Relaxed point defects in LaAlO3 (R-3c)

Each is one defect in a periodic cell, named by the atoms that it adds and removes. Nearby atoms may have rearranged, and its site needn't be the most stable one. Unless it was free, the lattice is the bulk crystal's, which may come from another functional.

Al in place of one O atom (Al17La16O47, charge -3), loosely relaxed in r2SCAN:
80
Lattice="-5.3682 3.0993 8.7397 -5.3682 -3.0993 -8.7397 0 -6.1987 8.7397" pbc="T T T"
La -5.344 -3.113 -5.468
O -5.455 -4.648 -3.296
O -6.738 -2.278 -3.244
O -4.071 -2.28 -3.243
Al -5.363 -3.066 -2.193
O -5.177 -1.474 -1.175
La -5.33 -6.206 -1.099
O -4.031 -3.931 -1.124
O -6.691 -3.792 -1.057
La -8.08 -1.568 -1.135
La -2.705 -1.543 -1.078
Al -5.397 -0.022 -0.007
O -6.699 -1.154 0.763
O -4.049 -5.462 1.03
O -8.296 -3.247 0.985
O -9.436 -0.854 1.02
O -1.369 -0.83 1.034
O -5.45 -7.762 1.111
O -6.712 -5.372 1.148
La -5.336 -3.134 1.058
O -2.773 -3.107 1.095
O -4.034 -0.742 1.118
Al -8.031 -1.798 1.988
Al -5.367 -6.179 2.213
Al -2.682 -1.547 2.18
O -6.676 -2.697 3.015
O -9.406 -2.442 3.236
O -1.341 -2.371 3.222
O -6.722 -6.914 3.319
O -4.056 -6.844 3.324
La -8.075 -4.66 3.266
O -5.206 -4.662 3.332
La -2.707 -4.629 3.271
O -3.999 -2.28 3.332
Al -7.868 -0.007 3.274
La -5.262 -0.008 3.272
O -2.59 0.008 3.257
Al -5.398 -3.1 4.343
Al -2.683 -7.496 4.53
La -5.396 -6.21 5.444
O -6.737 -3.933 5.401
O -1.357 -3.933 5.381
O -5.578 -1.5 5.379
La -2.68 -1.544 5.434
O -4.032 0.722 5.416
O -8.154 -6.202 5.455
O -9.427 -3.843 5.522
La -8.111 -1.573 5.481
O -2.927 -6.071 5.574
O -4.057 -3.697 5.583
O -6.703 1.128 5.75
Al -5.4 0.015 6.543
Al -8.05 -4.652 6.553
Al -2.695 -4.593 6.591
O -4.028 -0.947 7.487
O -6.707 -5.476 7.584
O -1.324 -5.493 7.603
O -7.936 -3.103 7.644
La -5.415 -3.104 7.642
O -2.448 -3.092 7.634
O -9.402 -5.368 7.672
O -6.705 -0.725 7.696
O -5.194 1.488 7.689
O -4.025 -5.243 7.803
Al -8.043 -1.556 8.735
Al -2.693 -1.607 8.691
Al -5.362 3.062 8.73
O -4.049 -2.516 9.701
La -8.111 -4.644 9.828
La -5.39 0.021 9.844
O -5.58 -4.714 9.907
La -2.685 -4.662 9.852
O -6.723 -2.27 9.872
Al -5.398 -3.1 10.939
O -4.017 -3.919 11.962
O -5.202 -1.532 11.952
O -6.691 -3.493 12.25
Al -2.687 -4.653 13.096
Al -5.364 -0.024 13.072
La -5.347 -3.076 14.213

Al in place of one O atom (Al17La16O47, charge +2, atomic moments summing to 0.6 μB), loosely relaxed in r2SCAN:
80
Lattice="-5.3682 3.0993 8.7397 -5.3682 -3.0993 -8.7397 0 -6.1987 8.7397" pbc="T T T"
La -5.739 -3.167 -5.371
O -5.387 -4.581 -3.38
O -6.726 -2.247 -3.204
O -3.965 -2.228 -3.198
Al -5.339 -3.095 -2.181
O -4.014 -3.969 -1.156
La -5.384 -6.184 -1.119
O -6.681 -3.92 -1.115
La -8.021 -1.558 -1.133
O -5.284 -1.602 -1.022
La -2.689 -1.532 -1.014
Al -5.363 -9.261 0.031
Al -5.366 -0.024 0.015
O -8.239 -3.086 0.855
O -5.523 -7.655 0.958
La -5.31 -3.148 1.05
O -2.758 -3.053 1.024
O -3.998 -5.454 1.078
O -6.698 -0.906 1.071
O -1.343 -0.756 1.132
O -6.707 -5.271 1.221
O -4.026 -0.692 1.166
O -9.281 -0.488 1.45
Al -7.956 -1.877 2.073
Al -5.364 -6.243 2.159
Al -2.732 -1.58 2.184
Al -8.513 0.248 2.921
O -3.899 -7.408 3.114
O -6.668 -2.6 3.108
O -9.314 -2.463 3.224
O -1.339 -2.415 3.208
O -6.691 -7.031 3.289
La -8.055 -4.735 3.285
La -2.649 -4.611 3.269
O -4.023 -2.392 3.267
La -5.343 0.013 3.26
O -5.138 -4.856 3.42
O -2.731 -0.081 3.387
Al -10.707 -3.112 4.362
Al -5.359 -3.13 4.358
Al -2.732 1.558 4.395
Al -2.583 -7.531 4.631
O -5.545 -1.442 5.307
O -8.126 -6.152 5.395
O -2.878 -5.985 5.371
O -6.707 -3.9 5.414
La -5.392 -6.195 5.508
O -9.404 -3.796 5.548
O -1.341 -3.829 5.474
La -8.071 -1.568 5.484
La -2.716 -1.577 5.49
O -4.051 0.825 5.498
O -4.043 -3.669 5.613
O -6.689 1.012 5.676
Al -8.034 -4.642 6.504
Al -2.68 -4.62 6.581
Al -5.359 0.019 6.576
O -1.322 -5.589 7.529
O -4.017 -0.973 7.482
O -6.694 -5.504 7.573
O -7.924 -3.082 7.622
La -5.328 -3.079 7.622
O -9.348 -5.415 7.684
O -4.016 -5.409 7.689
O -6.678 -0.742 7.672
O -2.536 -3.187 7.767
O -5.141 1.48 7.887
Al -2.676 -1.586 8.716
Al -8.033 -1.506 8.714
La -7.934 -4.448 9.55
O -5.486 -4.633 9.811
La -2.711 -4.641 9.819
O -4.039 -2.355 9.808
La -5.388 -0.046 9.846
O -6.712 -2.237 9.896
Al -5.364 -3.104 10.953
O -4.003 -3.963 11.941
O -5.284 -1.601 12.087
O -6.672 -3.809 12.154
La -5.308 -3.046 14.235

Al in place of one O atom (Al17La16O47, charge +4, atomic moments summing to 0.5 μB), loosely relaxed in r2SCAN:
80
Lattice="-5.3682 3.0993 8.7397 -5.3682 -3.0993 -8.7397 0 -6.1987 8.7397" pbc="T T T"
La -5.972 -3.122 -5.454
O -3.844 -2.651 -3.715
O -5.609 -4.669 -3.27
O -6.728 -2.266 -3.258
Al -5.395 -3.164 -2.203
O -5.141 -1.552 -1.256
O -4.003 -3.956 -1.201
La -8.037 -1.573 -1.159
La -5.38 -6.206 -1.095
O -6.7 -3.766 -0.998
La -2.666 -1.529 -1.038
Al -5.379 -9.245 0.019
Al -5.347 -0.029 -0.028
O -5.606 -7.715 1.036
O -4.028 -5.518 1.024
La -5.295 -3.173 1.033
O -8.347 -3.145 1.04
O -6.69 -0.946 0.952
O -2.789 -3.123 1.055
O -4.054 -0.774 1.104
O -1.367 -0.825 1.074
O -6.731 -5.299 1.193
O -9.233 -0.428 1.487
Al -7.89 -1.788 2.009
Al -5.384 -6.242 2.132
Al -2.771 -1.623 2.135
O -3.828 -7.457 3.072
O -6.643 -2.511 3.105
O -1.331 -2.368 3.198
O -6.701 -6.961 3.333
O -5.133 -4.817 3.342
La -8.028 -4.714 3.269
La -2.673 -4.603 3.262
O -4.005 -2.354 3.302
Al -8.839 0.019 3.25
La -5.281 0 3.264
O -2.812 -0.019 3.289
O -9.169 -1.804 3.447
Al -5.349 -3.133 4.345
Al -0.036 -3.082 4.421
Al -2.52 -7.511 4.535
O -1.37 -3.999 5.358
O -6.713 -3.943 5.375
O -5.502 -1.49 5.367
O -8.157 -6.166 5.462
La -5.431 -6.159 5.487
O -2.984 -6.144 5.482
O -9.399 -3.764 5.52
La -2.773 -1.604 5.515
O -4.051 0.785 5.454
O -4.051 -3.744 5.576
La -7.947 -1.658 5.62
O -6.685 0.963 5.608
Al -8.04 -4.648 6.54
Al -2.692 -4.647 6.56
Al -5.348 0.025 6.572
O -1.33 -5.559 7.533
O -4.009 -0.906 7.522
O -6.678 -5.5 7.57
O -7.885 -3.103 7.643
La -5.321 -3.104 7.642
O -9.367 -5.354 7.724
O -2.489 -3.11 7.65
O -6.674 -0.712 7.705
O -4.006 -5.313 7.752
O -5.136 1.532 7.824
Al -8.039 -1.551 8.732
Al -2.691 -1.563 8.725
La -7.94 -4.535 9.65
O -4.046 -2.448 9.719
La -2.758 -4.605 9.773
La -5.431 -0.048 9.8
O -5.504 -4.697 9.891
O -6.711 -2.25 9.91
Al -5.345 -3.072 10.936
O -4.007 -3.878 11.969
O -5.124 -1.4 11.956
O -6.64 -3.705 12.17
Al -2.768 -4.586 13.147
La -5.291 -3.035 14.255

Al in place of one O atom (Al17La16O47, charge -2, atomic moments summing to 0.6 μB), relaxed in r2SCAN:
80
Lattice="-5.3682 3.0993 8.7397 -5.3682 -3.0993 -8.7397 0 -6.1987 8.7397" pbc="T T T"
La -5.362 -3.111 -5.476
O -5.475 -4.655 -3.292
O -4.075 -2.317 -3.302
O -6.745 -2.278 -3.234
Al -5.361 -3.073 -2.202
O -5.166 -1.482 -1.185
La -5.342 -6.203 -1.1
O -4.021 -3.932 -1.141
La -8.075 -1.572 -1.136
La -2.705 -1.537 -1.067
O -6.683 -3.79 -1.042
Al -5.397 -0.021 -0.008
O -6.712 -1.139 0.771
O -4.058 -5.469 1.011
O -8.317 -3.239 0.984
O -1.383 -0.829 1.027
O -5.473 -7.757 1.098
La -5.337 -3.137 1.055
O -2.788 -3.106 1.092
O -9.457 -0.82 1.076
O -4.049 -0.738 1.132
O -6.723 -5.364 1.166
Al -8.044 -1.804 1.994
Al -5.363 -6.189 2.207
Al -2.691 -1.551 2.179
O -6.675 -2.702 3.013
O -1.338 -2.373 3.21
O -6.707 -6.924 3.33
O -4.031 -6.911 3.272
La -8.073 -4.667 3.266
O -5.182 -4.684 3.342
La -2.703 -4.627 3.268
O -9.405 -2.404 3.261
O -4.004 -2.277 3.337
Al -7.851 -0.003 3.281
La -5.273 -0.002 3.273
O -2.581 0 3.266
Al -5.396 -3.104 4.343
Al -2.688 1.546 4.359
Al -2.648 -7.486 4.542
La -5.402 -6.21 5.443
O -6.74 -3.937 5.392
O -1.361 -3.943 5.369
O -5.596 -1.497 5.38
La -2.683 -1.545 5.439
O -4.044 0.724 5.403
O -8.157 -6.202 5.453
O -9.426 -3.837 5.53
La -8.105 -1.599 5.515
O -2.958 -6.07 5.564
O -4.06 -3.69 5.591
O -6.701 1.149 5.778
Al -8.045 -4.656 6.548
Al -5.396 0.02 6.547
Al -2.697 -4.597 6.588
O -4.02 -0.949 7.476
O -6.699 -5.48 7.575
O -1.319 -5.505 7.584
O -7.919 -3.102 7.641
La -5.399 -3.102 7.64
O -2.441 -3.097 7.637
O -9.389 -5.366 7.686
O -6.699 -0.721 7.706
O -5.166 1.486 7.709
O -4.018 -5.247 7.811
Al -2.694 -1.605 8.692
Al -8.045 -1.55 8.735
Al -5.364 3.066 8.735
O -4.058 -2.515 9.69
La -2.685 -4.655 9.845
La -8.105 -4.609 9.779
La -5.403 0.008 9.836
O -5.598 -4.712 9.909
O -6.736 -2.269 9.884
Al -5.394 -3.096 10.939
O -4.007 -3.926 11.948
O -5.181 -1.518 11.94
O -6.67 -3.478 12.272
Al -5.365 -0.019 13.073
La -5.33 -3.06 14.229
